Relaxed surfaces of YClTl2Sb4O12 (P-31c)

Miller indices refer to the conventional cell with roughly a = 5.3 Å, c = 26.5 Å. A slab's termination, or an adsorbate's site, needn't be the most stable one. Unless it was free, the lattice is the bulk crystal's, which may come from another functional.

A (2-1-13) slab (10 Cl, 120 O, 40 Sb, 20 Tl and 10 Y atoms), relaxed in r2SCAN+rVV10 with the first 85 atoms held:
200
Lattice="9.1086 0 0 4.5543 27.664 0 0 0 29.7526" pbc="T T F"
Sb 3.036 16.716 12.288
Sb 9.109 16.69 12.281
Sb 1.518 7.949 12.424
Sb 4.554 7.975 12.431
Cl 4.554 26.164 12.356
O 10.635 15.525 12.631
Tl 7.591 27.289 12.691
O 3.041 6.653 12.8
O 4.369 15.438 12.924
O 7.767 15.434 12.938
O 1.389 3.866 12.966
O 4.679 3.868 12.958
O 5.943 6.592 13.007
O 9.233 6.59 13.014
Y 6.072 19.061 12.986
O 4.369 22.684 13.048
O 7.767 22.688 13.035
O 7.595 3.805 13.173
Tl 7.591 10.833 13.282
O 10.635 22.597 13.342
Sb 6.072 2.509 13.548
Sb 9.109 2.483 13.541
Cl 4.554 11.958 13.616
Sb 9.109 21.432 13.691
Sb 12.145 21.406 13.684
O 7.583 1.318 13.891
Tl 10.627 13.082 13.951
O 10.622 20.11 14.06
O 1.341 1.227 14.198
O 4.739 1.231 14.185
Y 3.036 4.854 14.246
O 3.166 17.323 14.226
O 8.984 17.326 14.218
O 4.739 8.477 14.308
O 10.45 8.481 14.295
O 4.43 20.047 14.275
O 7.72 20.049 14.267
O 6.068 17.262 14.433
Tl 6.072 24.29 14.542
O 7.583 8.39 14.602
Sb 4.554 15.94 14.801
Sb 7.591 15.966 14.809
Sb 6.072 7.2 14.944
Cl 9.109 25.415 14.876
Sb 9.109 7.225 14.952
O 6.08 14.775 15.151
Tl 12.145 26.539 15.211
O 7.595 5.904 15.32
O 8.924 14.688 15.445
O 5.943 3.116 15.486
O 9.233 3.119 15.478
O 1.389 5.842 15.527
O 4.679 5.84 15.535
O 3.213 14.684 15.458
Y 10.627 18.311 15.506
O 8.924 21.934 15.568
O 12.322 21.938 15.555
O 3.041 3.055 15.693
Tl 3.036 10.083 15.802
O 6.08 21.847 15.862
Sb 4.554 1.733 16.061
Sb 1.518 1.759 16.069
Cl 9.109 11.208 16.136
Sb 4.554 20.682 16.212
Sb 7.591 20.657 16.204
O 3.028 0.568 16.411
Tl 6.072 12.332 16.471
O 6.068 19.361 16.58
O 0.185 0.481 16.705
O 5.895 0.477 16.718
O 4.43 16.576 16.738
O 7.72 16.573 16.746
Y 7.591 4.104 16.766
O 5.895 7.731 16.815
O 9.294 7.728 16.828
O 8.984 19.297 16.795
O 12.274 19.299 16.787
O 10.622 16.512 16.953
O 3.028 7.64 17.122
Tl 10.627 23.54 17.062
Sb 3.036 15.216 17.329
Sb 9.109 15.191 17.321
Cl 4.554 24.665 17.397
Sb 1.518 6.45 17.464
Sb 4.554 6.475 17.472
O 4.701 5.535 8.021
O 1.369 5.636 8.034
O 7.618 3.182 8.223
O 7.589 5.688 8.289
Tl 3.243 0.923 8.469
Sb 6.091 4.42 8.578
Sb 9.126 4.467 8.588
O 4.632 8.605 8.56
O 10.531 8.917 8.68
Y 3.081 6.683 9.032
O 1.193 2.937 9.067
O 4.918 2.876 9.071
O 7.55 9.503 9.153
Tl 10.488 14.834 9.156
O 3.136 18.957 9.286
O 8.99 18.954 9.288
O 6.065 16.582 9.506
O 6.061 19.081 9.624
Sb 6.02 8.435 9.801
Sb 9.123 8.522 9.845
Tl 2.918 10.738 9.794
O 8.912 22.107 9.804
O 12.349 22.164 9.814
Sb 4.523 17.845 9.85
Sb 7.597 17.85 9.853
Cl 9.384 26.865 10.062
Y 10.619 20.267 10.248
Tl 7.685 0.42 10.259
O 7.594 7.303 10.366
O 3.379 16.265 10.374
O 8.754 16.268 10.361
O 6.055 4.618 10.543
O 3.057 4.601 10.633
O 9.146 4.651 10.557
O 1.341 7.151 10.613
O 6.088 23.152 10.607
O 4.732 7.096 10.659
Cl 9.738 12.604 10.778
Sb 1.517 3.333 10.986
Sb 4.577 3.306 10.987
O 3.038 2.071 11.127
Sb 7.624 22.035 11.144
Sb 4.525 22.069 11.152
O 9.332 2.006 11.646
O 5.794 9.275 11.555
O 9.344 9.264 11.636
Tl 5.973 13.901 11.623
O 6.067 20.824 11.576
O 5.885 2.001 11.659
O 4.488 18.046 11.814
O 7.649 18.027 11.814
Y 7.59 5.6 11.88
O 10.619 17.969 11.886
O 8.946 20.638 11.9
O 12.308 20.645 11.883
O 3.025 9.126 11.992
Tl 10.698 25.01 12.279
O 10.638 14.024 17.675
O 1.339 2.49 17.897
O 4.749 2.536 17.858
O 6.014 5.125 17.924
O 9.179 5.107 17.932
O 3.046 5.161 17.864
Y 6.071 17.572 17.896
O 4.331 21.173 18.095
O 7.785 21.171 18.088
O 7.59 2.328 18.203
O 4.316 13.929 18.159
O 7.859 13.892 18.184
Tl 7.647 9.4 18.373
Sb 9.11 1.046 18.584
Sb 6.032 1.095 18.593
O 10.624 21.113 18.616
Cl 4.066 10.545 18.759
Sb 12.144 19.85 18.77
Sb 9.095 19.865 18.772
Tl 7.532 26.574 18.842
O 3.194 16.044 19.117
O 8.961 16.042 19.102
O 10.616 18.584 19.108
O 12.1 27.631 19.113
O 4.518 18.538 19.203
O 7.618 18.55 19.207
Y 3.057 3.198 19.379
O 1.224 6.858 19.376
O 4.889 6.883 19.381
O 6.095 15.881 19.386
Tl 5.998 22.808 19.395
O 4.661 0.802 19.814
Cl 8.936 23.974 19.77
O 1.289 0.704 19.866
Sb 6.08 5.368 19.883
Sb 9.131 5.359 19.895
Tl 10.853 12.333 19.908
Sb 4.543 14.717 19.945
Sb 7.654 14.712 19.957
O 7.601 4.124 20.141
O 7.607 6.631 20.205
O 1.394 4.205 20.442
O 4.708 4.214 20.432
Cl 9.499 9.858 20.589
O 6.098 13.679 20.595
Tl 3.033 8.588 20.677
O 3.382 20.285 20.673
O 8.755 20.281 20.686
Y 10.631 16.419 20.778
O 3.21 14.556 21.237
O 9.021 14.552 21.216
Sb 4.541 18.741 21.177
Sb 7.582 18.729 21.179
Tl 10.438 22.153 21.387
O 6.058 17.489 21.455
O 6.07 19.994 21.538
O 3.159 17.626 21.746
O 8.964 17.611 21.737

A (11-21) slab (10 Cl, 120 O, 40 Sb, 20 Tl and 10 Y atoms), relaxed in r2SCAN+rVV10 with the first 83 atoms held:
200
Lattice="9.1086 0 0 -4.5543 26.6455 0 0 0 29.7296" pbc="T T F"
Cl 4.554 0.778 12.248
O 3.041 8.753 12.191
O 1.513 19.45 12.306
O 0.125 8.775 12.414
O 5.943 8.774 12.406
Tl -3.036 26.257 12.364
O 3.028 3.967 12.603
Sb 0 23.289 12.658
Sb 3.036 23.263 12.661
O 0.185 3.998 12.908
O 5.895 3.999 12.921
O 1.341 11.01 12.883
O 4.739 11.012 12.897
Y -3.036 20.827 12.902
Sb 0 18.366 13.146
Sb 3.036 18.392 13.144
O -1.526 11.042 13.202
O 1.389 6.235 13.399
O 4.679 6.235 13.391
Tl 6.072 15.398 13.441
O 1.513 22.205 13.499
O 7.595 6.257 13.614
Cl 0 14.231 13.556
Tl 3.036 13.064 13.672
O -1.389 22.226 13.714
O 4.43 22.227 13.722
O 1.526 17.42 13.911
Sb 0 10.096 13.967
Sb 6.072 10.07 13.969
Y 3.036 7.634 14.211
O -1.341 17.452 14.23
O 4.369 17.45 14.216
O -0.185 24.464 14.205
O 3.213 24.463 14.192
Sb 0 5.173 14.455
Sb 6.072 5.199 14.452
O -3.028 24.494 14.51
Tl 3.036 2.205 14.749
O -0.125 19.687 14.699
O 3.166 19.688 14.707
O -1.513 9.012 14.807
Cl 0 1.038 14.865
O -3.041 19.709 14.922
O 1.389 9.033 15.022
O 4.679 9.034 15.03
Tl 1.518 26.516 14.981
O 7.583 4.227 15.219
Sb -1.518 23.522 15.277
Sb 4.554 23.548 15.275
O 1.341 4.259 15.538
O 4.739 4.257 15.524
O 0.185 11.271 15.514
O 5.895 11.27 15.5
Y 1.518 21.087 15.519
O 3.028 11.301 15.819
Sb 4.554 18.625 15.763
Sb -1.518 18.652 15.76
O 0.125 6.494 16.008
O 5.943 6.495 16.016
Tl 1.518 15.658 16.057
O -3.041 22.465 16.116
O 3.041 6.516 16.231
Cl 4.554 14.49 16.173
Tl -1.518 13.323 16.289
O -0.125 22.487 16.339
O 3.166 22.486 16.331
O 6.08 17.679 16.528
Sb 1.518 10.329 16.586
Sb 4.554 10.355 16.583
Y 7.591 7.894 16.827
O -0.185 17.71 16.833
O 3.213 17.711 16.846
O -1.341 24.722 16.808
O 4.369 24.724 16.822
Sb 4.554 5.432 17.071
Sb 1.518 5.459 17.069
O 1.526 24.754 17.127
O -1.389 19.947 17.324
O 4.43 19.947 17.316
Tl 7.591 2.465 17.366
O 3.041 9.272 17.424
Cl 4.554 1.297 17.481
O 1.513 19.969 17.539
O 1.449 9 7.527
O 4.675 9.077 7.491
Tl 3.049 10.971 7.627
O -1.498 9.921 7.738
O 1.366 5.83 8.219
O 4.725 5.885 8.213
O 7.606 6.014 8.389
Sb 6.051 9.232 8.749
Y 3.024 7.158 8.797
Sb 0.044 9.212 8.753
O -0.006 22.473 8.841
O 3.186 22.656 8.783
O -2.97 23.462 9.026
Tl 1.606 24.615 9.03
Sb 0 4.982 9.182
Sb 6.08 5.027 9.182
O 7.581 3.714 9.399
O -0.147 19.303 9.535
O 3.166 19.292 9.53
O 7.591 8.332 9.679
O -3.04 19.465 9.724
Cl 0.246 0.507 9.761
Tl 2.977 1.695 9.753
O 1.329 8.288 10.036
O 4.731 8.323 10.008
O 0.269 10.652 10.049
Sb -1.435 22.732 10.029
Sb 4.558 22.813 10.04
O 5.829 10.66 10.066
Y 1.503 20.687 10.112
O 1.22 3.805 10.224
O 4.875 3.821 10.199
O 3.03 10.67 10.469
Sb -1.513 18.448 10.486
Sb 4.543 18.443 10.474
O 6.072 17.153 10.697
O 0.028 5.975 10.888
O 6.039 5.991 10.901
O -3.019 21.836 10.919
O 3.041 5.97 10.952
Cl 4.532 13.92 11.048
Tl -1.747 12.732 11.109
Tl 1.647 15.264 11.114
Sb 1.516 9.774 11.348
Sb 4.552 9.79 11.346
O -0.192 21.784 11.342
O 3.242 21.818 11.282
O -1.231 24.154 11.34
O 4.322 24.165 11.414
O -0.303 17.244 11.525
O 3.329 17.249 11.537
Y 7.595 7.384 11.749
Sb 1.513 4.941 11.821
Sb 4.562 4.915 11.819
O 1.53 24.158 11.782
Tl 7.578 1.916 12.008
O -1.476 19.408 12.2
O 4.504 19.417 12.184
O 0.058 9.27 17.516
O 6.028 9.303 17.505
O 3.023 4.547 17.921
Sb -0.003 23.801 17.926
Sb 3.036 23.774 17.924
Tl 1.565 0.035 17.971
Y -3.038 21.331 18.019
O 1.187 11.432 18.194
O 4.884 11.467 18.191
O 0.22 4.542 18.277
O 5.776 4.558 18.378
O 4.747 6.935 18.372
Sb 0.001 18.936 18.397
Sb 3.041 18.961 18.398
O 1.315 6.879 18.457
Tl 2.937 13.494 18.614
O 7.569 6.831 18.777
Cl 0.041 14.803 18.752
O -1.483 22.737 18.838
O 1.513 22.761 18.759
Tl 6.019 16.073 18.905
O 4.518 22.743 18.851
O -1.513 11.533 19.059
Sb 6.067 10.256 19.239
O 1.53 17.979 19.177
Sb 0.009 10.228 19.25
O -0.351 24.932 19.511
O 3.37 24.941 19.489
Y 3.059 8.004 19.646
Sb -0.018 5.864 19.683
Sb 5.977 5.977 19.699
O -1.237 18.076 19.716
O 4.323 18.119 19.668
O -0.135 20.401 19.708
O 3.179 20.417 19.713
O -1.526 9.187 19.949
Tl 6.181 0.274 19.994
Cl -0.209 1.735 19.981
O -3.022 20.4 20.061
O 1.372 9.362 20.196
O 4.702 9.39 20.18
O -3.032 24.999 20.339
Sb -1.513 23.694 20.571
Sb 4.543 23.723 20.575
Tl 2.898 4.003 20.684
O 7.502 5.244 20.702
O 1.35 5.975 20.942
O 4.533 6.246 20.864
Cl 3.739 15.116 20.865
Sb -1.463 19.538 21.027
Sb 4.522 19.532 21.024
Tl 1.115 16.262 21.135
Y 1.526 21.411 21.139
O -3.047 22.707 21.35
O -0.131 22.908 21.537
O 3.15 22.95 21.536
O -3.023 18.793 21.989
O -0.145 19.959 22.263
O 3.217 19.979 22.263

A (10-11) slab (6 Cl, 72 O, 24 Sb, 12 Tl and 6 Y atoms), relaxed in r2SCAN+rVV10 with the first 43 atoms held:
120
Lattice="5.2589 0 0 2.6294 26.9037 0 0 0 28.6184" pbc="T T F"
O 3.297 2.064 11.93
O 3.359 20.378 11.991
Cl 2.629 12.295 12.139
O 1.9 4.213 12.286
O 7.221 22.527 12.348
Y 5.259 5.505 12.513
O 3.359 6.799 12.73
Tl 5.259 24.463 12.688
Sb 2.629 16.391 12.842
O 6.233 15.357 12.852
O 1.962 8.944 13.111
O 4.305 17.514 13.162
Tl 5.259 10.882 13.436
O 0.988 1.778 13.592
Sb 2.629 2.837 13.595
O 6.213 20.101 13.606
Sb 2.629 21.266 13.679
O 4.313 3.933 13.914
O 3.617 15.162 13.992
O 4.285 22.237 14.034
Sb 5.259 16.16 14.343
O 0.946 6.52 14.358
Sb 2.629 7.66 14.423
O 6.943 17.3 14.407
Cl 2.629 25.362 14.383
O 3.603 1.583 14.732
O 4.271 8.658 14.774
O 3.575 19.887 14.852
Sb 5.259 2.553 15.086
O 1.676 3.719 15.16
Sb 5.259 20.983 15.171
O 6.9 22.042 15.173
Tl 2.629 12.938 15.33
O 3.583 6.306 15.604
O 5.926 14.876 15.654
Sb 5.259 7.429 15.924
O 1.655 8.463 15.914
O 4.529 17.021 16.036
Tl 5.259 26.261 16.078
Y 2.629 18.315 16.253
O 0.668 1.293 16.418
O 5.989 19.607 16.48
Cl 5.259 11.524 16.627
O 4.873 23.197 7.727
O 4.458 5.023 7.849
Tl 3.101 24.807 8.02
Y 2.612 6.326 8.336
O 3.516 16.217 8.329
Sb 5.183 17.382 8.304
O 0.915 7.591 8.366
Cl 2.287 12.883 8.408
O 4.551 9.975 8.786
O 6.803 18.44 9.007
O 3.559 2.613 9.073
Sb 5.083 3.828 9.158
O 6.152 15.967 9.337
O 3.778 20.975 9.271
Sb 5.275 22.284 9.284
O 1.621 4.724 9.437
O 7.037 23.127 9.57
Sb 5.344 8.553 9.803
Sb 2.543 16.98 9.824
O 3.642 7.355 9.889
Tl 3.259 11.248 9.882
O 0.858 2.402 10.033
O 4.241 18.064 9.978
Cl 5.132 26.158 10.075
O 1.734 9.541 10.354
O 6.237 20.829 10.35
Sb 2.535 3.257 10.602
Tl 5.263 14.103 10.63
O 4.178 4.541 10.737
Sb 2.704 21.787 10.681
O 4.287 23.019 10.806
O 0.985 7.166 11.104
O 3.195 15.618 11.126
O 4.322 9.273 11.419
Sb 2.67 8.197 11.467
Tl 5.183 0.052 11.578
O 1.853 17.75 11.608
Y 5.302 19.135 11.622
O 4.481 3.415 16.727
O 4.68 21.818 16.857
O 0.792 6.078 17.131
Y 2.578 4.683 17.241
Tl 2.683 23.687 17.226
Sb 5.222 15.613 17.323
O 3.562 14.574 17.395
O 4.712 8.215 17.632
O 1.645 16.701 17.611
O 3.555 0.8 17.947
Tl 2.639 9.835 17.984
O 3.677 19.35 18.018
Sb 5.136 2.024 18.067
Sb 5.346 20.569 18.179
O 1.592 2.982 18.411
O 6.185 14.356 18.481
O 7.011 21.469 18.728
Cl 5.331 24.655 18.683
O 3.72 5.792 18.794
O 4.244 16.595 18.811
Sb 5.41 6.874 18.93
Sb 2.557 15.368 18.988
O 0.793 0.701 19.206
O 4.037 2.878 19.435
O 1.789 7.911 19.417
Tl 4.793 12.528 19.446
O 6.242 19.152 19.352
Sb 2.562 1.535 19.471
Sb 2.785 20.052 19.617
O 1.204 5.398 19.65
O 4.307 21.277 19.669
O 3.38 14.175 20.204
O 1.704 16.429 20.369
Y 5.201 17.523 20.449
Sb 2.763 6.501 20.453
O 4.464 7.614 20.452
Tl 7.357 25.891 20.73
O 2.994 0.648 21.032
O 3.418 18.914 20.958

A (10-11) slab (6 Cl, 72 O, 24 Sb, 12 Tl and 6 Y atoms), relaxed in r2SCAN+rVV10 with the first 43 atoms held:
120
Lattice="5.2589 0 0 2.6294 26.9037 0 0 0 28.6184" pbc="T T F"
O 3.297 2.064 11.93
O 3.359 20.378 11.991
Cl 2.629 12.295 12.139
O 1.9 4.213 12.286
O 7.221 22.527 12.348
Y 5.259 5.505 12.513
O 3.359 6.799 12.73
Tl 5.259 24.463 12.688
Sb 2.629 16.391 12.842
O 6.233 15.357 12.852
O 1.962 8.944 13.111
O 4.305 17.514 13.162
Tl 5.259 10.882 13.436
O 0.988 1.778 13.592
Sb 2.629 2.837 13.595
O 6.213 20.101 13.606
Sb 2.629 21.266 13.679
O 4.313 3.933 13.914
O 3.617 15.162 13.992
O 4.285 22.237 14.034
Sb 5.259 16.16 14.343
O 0.946 6.52 14.358
Sb 2.629 7.66 14.423
O 6.943 17.3 14.407
Cl 2.629 25.362 14.383
O 3.603 1.583 14.732
O 4.271 8.658 14.774
O 3.575 19.887 14.852
Sb 5.259 2.553 15.086
O 1.676 3.719 15.16
Sb 5.259 20.983 15.171
O 6.9 22.042 15.173
Tl 2.629 12.938 15.33
O 3.583 6.306 15.604
O 5.926 14.876 15.654
Sb 5.259 7.429 15.924
O 1.655 8.463 15.914
O 4.529 17.021 16.036
Tl 5.259 26.261 16.078
Y 2.629 18.315 16.253
O 0.668 1.293 16.418
O 5.989 19.607 16.48
Cl 5.259 11.524 16.627
O 4.87 23.191 7.723
O 4.458 5.025 7.851
Tl 3.106 24.808 8.028
Y 2.61 6.325 8.336
O 3.52 16.213 8.331
Sb 5.186 17.379 8.305
O 0.914 7.592 8.367
Cl 2.272 12.877 8.404
O 4.549 9.977 8.787
O 6.808 18.436 9
O 3.557 2.616 9.07
Sb 5.082 3.829 9.16
O 6.156 15.964 9.336
O 3.775 20.969 9.27
Sb 5.271 22.279 9.281
O 1.62 4.725 9.439
O 7.032 23.123 9.568
Sb 5.342 8.554 9.803
Sb 2.546 16.979 9.824
O 3.641 7.356 9.888
Tl 3.255 11.249 9.879
O 0.856 2.403 10.034
O 4.245 18.061 9.978
Cl 5.124 26.183 10.064
O 1.733 9.541 10.355
O 6.234 20.825 10.351
Sb 2.534 3.255 10.601
Tl 5.263 14.104 10.631
O 4.178 4.541 10.739
Sb 2.701 21.786 10.68
O 4.282 23.019 10.798
O 0.984 7.166 11.105
O 3.196 15.617 11.127
O 4.321 9.273 11.419
Sb 2.67 8.197 11.467
Tl 5.18 0.034 11.594
O 1.854 17.749 11.606
Y 5.3 19.137 11.625
O 4.485 3.423 16.721
O 4.681 21.819 16.858
O 0.781 6.078 17.148
Y 2.586 4.689 17.206
Tl 2.686 23.697 17.219
Sb 5.221 15.612 17.323
O 3.56 14.575 17.39
O 4.693 8.219 17.621
O 1.643 16.701 17.612
O 3.563 0.816 17.96
Tl 2.623 9.855 17.983
O 3.679 19.35 18.018
Sb 5.145 2.038 18.069
Sb 5.349 20.571 18.179
O 1.597 3.01 18.405
O 6.184 14.353 18.478
O 7.014 21.468 18.726
Cl 5.338 24.65 18.704
O 3.674 5.808 18.795
O 4.243 16.591 18.813
Sb 5.371 6.888 18.936
Sb 2.556 15.363 18.986
O 0.806 0.727 19.215
O 4.047 2.906 19.429
O 1.749 7.925 19.414
O 6.245 19.152 19.35
Sb 2.572 1.566 19.475
Tl 4.81 12.526 19.463
Sb 2.788 20.052 19.616
O 1.137 5.425 19.719
O 4.311 21.276 19.671
O 3.376 14.165 20.198
O 4.411 7.654 20.439
O 1.704 16.423 20.368
Y 5.205 17.523 20.446
Sb 2.723 6.524 20.452
Tl 7.35 25.911 20.727
O 3.005 0.685 21.039
O 3.418 18.91 20.956

A (11-23) slab (10 Cl, 120 O, 40 Sb, 20 Tl and 10 Y atoms), relaxed in r2SCAN+rVV10 with the first 96 atoms held:
200
Lattice="9.1086 0 0 -4.5543 27.664 0 0 0 30.2184" pbc="T T F"
O 1.389 9.381 12.338
O 4.679 9.383 12.346
O 0.185 11.671 12.397
O 5.895 11.667 12.384
Cl 4.554 14.957 12.435
Sb 0 24.431 12.36
Sb 3.036 24.406 12.368
Sb 0 5.482 12.511
Sb 6.072 5.508 12.503
O -0.185 18.243 12.474
O 3.213 18.246 12.487
O -1.389 20.533 12.533
O 4.43 20.53 12.525
O 3.028 11.758 12.691
O 1.513 20.594 12.74
Tl -1.518 13.832 12.77
Y -3.036 22.06 13.066
Tl 3.036 2.624 13.361
O 7.583 4.698 13.441
O 1.513 23.526 13.391
Sb 1.518 10.948 13.628
Sb 4.554 10.974 13.62
O -1.389 23.587 13.598
O 4.43 23.59 13.606
O 3.213 25.874 13.644
Cl 0 1.5 13.696
O 1.341 4.789 13.747
O 4.739 4.785 13.734
O -0.185 25.878 13.657
O 0.125 7.073 13.786
O 5.943 7.076 13.793
Sb 0 19.689 13.771
Sb 3.036 19.715 13.763
Tl 6.072 0.375 14.03
O 3.041 7.137 14
O -3.028 25.965 13.951
Y 7.591 8.603 14.326
Tl 6.072 16.831 14.621
O 3.041 10.069 14.651
O 1.526 18.905 14.701
O 0.125 10.133 14.866
O 5.943 10.13 14.858
O 1.341 12.417 14.904
O 4.739 12.421 14.917
Sb -1.518 25.155 14.888
Sb 4.554 25.181 14.88
Sb 4.554 6.232 15.031
Sb 1.518 6.258 15.023
Cl 0 15.706 14.956
O -1.341 18.996 15.008
O 4.369 18.992 14.994
O -0.125 21.28 15.046
O 3.166 21.283 15.053
O -1.526 12.508 15.211
Tl 3.036 14.582 15.29
O -3.041 21.344 15.26
Y 1.518 22.81 15.586
Tl 7.591 3.374 15.881
O -3.041 24.276 15.911
O 3.028 5.448 15.961
Sb 0 11.724 16.141
Sb 6.072 11.698 16.148
O -0.125 24.339 16.126
O 3.166 24.337 16.118
Cl 4.554 2.249 16.216
O -1.341 26.623 16.164
O 4.369 26.627 16.177
O 0.185 5.535 16.255
O 5.895 5.539 16.268
O 1.389 7.825 16.314
O 4.679 7.823 16.306
Sb 4.554 20.439 16.291
Sb -1.518 20.464 16.284
O 7.595 7.887 16.521
O 1.526 26.715 16.471
Tl 1.518 1.125 16.55
Y 3.036 9.353 16.846
Tl 1.518 17.581 17.141
O -1.513 10.818 17.171
O -3.028 19.655 17.221
O 1.389 10.88 17.378
O 4.679 10.882 17.386
O 0.185 13.17 17.437
O 5.895 13.166 17.424
Sb 0 25.93 17.401
Sb 3.036 25.905 17.408
Sb 6.072 7.007 17.544
Cl 4.554 16.456 17.476
O -0.185 19.742 17.515
O 3.213 19.746 17.528
Sb 0 6.982 17.551
O -1.389 22.032 17.574
O 4.43 22.03 17.566
O 3.028 13.258 17.731
Tl -1.518 15.332 17.811
O 1.513 22.094 17.781
O 3.046 10.497 7.681
Sb 1.507 9.484 8.414
Sb 4.572 9.467 8.414
Tl 1.532 24.843 8.36
O 3.24 23.05 8.621
O -0.114 22.932 8.674
O 0.117 5.625 8.81
O 5.949 5.65 8.794
O -2.995 24.02 8.822
O 3.033 5.884 8.944
Cl -0.017 1.265 9.43
Y 7.599 7.075 9.414
O 3.038 8.641 9.532
O 1.271 10.887 9.796
O 4.815 10.877 9.795
Sb 1.521 5.034 9.882
Sb 4.558 5.054 9.881
Sb -1.454 23.397 9.88
Sb 4.545 23.449 9.88
O 0.04 8.56 9.98
O 6.039 8.552 9.986
O -0.133 19.797 10.069
O 3.162 19.779 10.083
O -1.518 11.028 10.191
Tl 3.126 12.744 10.245
O -3.039 19.868 10.184
O 3.045 3.837 10.42
Y 1.512 21.205 10.475
O -3.024 22.582 10.881
O -1.268 25.031 10.946
Cl 5.434 0.859 11.023
O 4.349 25.048 10.992
Sb -0.02 10.185 11.092
Sb 6.101 10.171 11.1
O 0.281 4.045 11.179
O 5.826 4.077 11.153
Sb -1.487 19.12 11.185
Sb 4.529 19.1 11.185
Tl 7.65 2.282 11.293
O -0.169 22.729 11.311
O 3.223 22.738 11.273
O 1.45 6.326 11.369
O 4.62 6.345 11.367
O 1.528 25.14 11.358
O 7.599 6.349 11.503
Tl -2.951 27.207 11.474
Y 3.033 8.001 11.746
O 6.084 17.981 11.834
O -1.511 9.362 12.218
Tl 1.679 16.031 12.435
Y -3.036 23.501 17.987
Tl 2.952 4.366 18.435
O 1.514 25.051 18.43
Cl -0.085 2.791 18.504
O 7.583 6.195 18.499
O -1.487 25.062 18.492
O 4.529 25.07 18.502
O 0.175 8.59 18.68
O 5.888 8.612 18.667
Sb 1.491 12.427 18.792
Sb 4.59 12.453 18.789
Sb -0.004 21.232 18.815
Sb 3.042 21.245 18.81
O -0.313 27.321 18.775
O 3.331 27.314 18.767
Tl 6.222 1.756 18.9
O 1.31 6.3 18.893
O 4.774 6.303 18.893
O 3.035 8.751 19.061
Y -1.523 10.241 19.378
O -3.028 27.544 19.533
O 3.049 11.6 19.684
Tl 5.94 18.114 19.685
O 0.157 11.437 19.767
O 5.933 11.469 19.757
O 4.788 14.083 19.838
O 1.525 20.561 19.843
O -0.187 22.955 19.804
O 3.242 22.956 19.807
O 1.304 14.044 19.86
Sb 4.582 7.898 20.046
Tl 3.037 15.243 20.046
Cl 1.31 17.215 20.015
Sb -1.513 26.315 20.013
Sb 4.556 26.337 20.017
Sb 1.495 7.896 20.051
O 4.297 20.627 20.24
O -3.024 22.971 20.166
O -1.237 20.63 20.262
Y 1.522 24.211 20.887
O -3.038 25.491 20.978
O 3.042 7.202 21.057
O -0.152 25.664 21.119
O 3.188 25.686 21.114
O 5.868 8.183 21.347
Sb -1.462 22.287 21.259
Sb 4.532 22.277 21.252
O 0.222 8.159 21.367
Tl 7.594 6.481 21.579
Cl 4.292 16.772 21.676
O -3.02 21.826 22.39
O -0.034 22.719 22.393
O 3.109 22.7 22.395
Tl 1.554 20.567 22.586
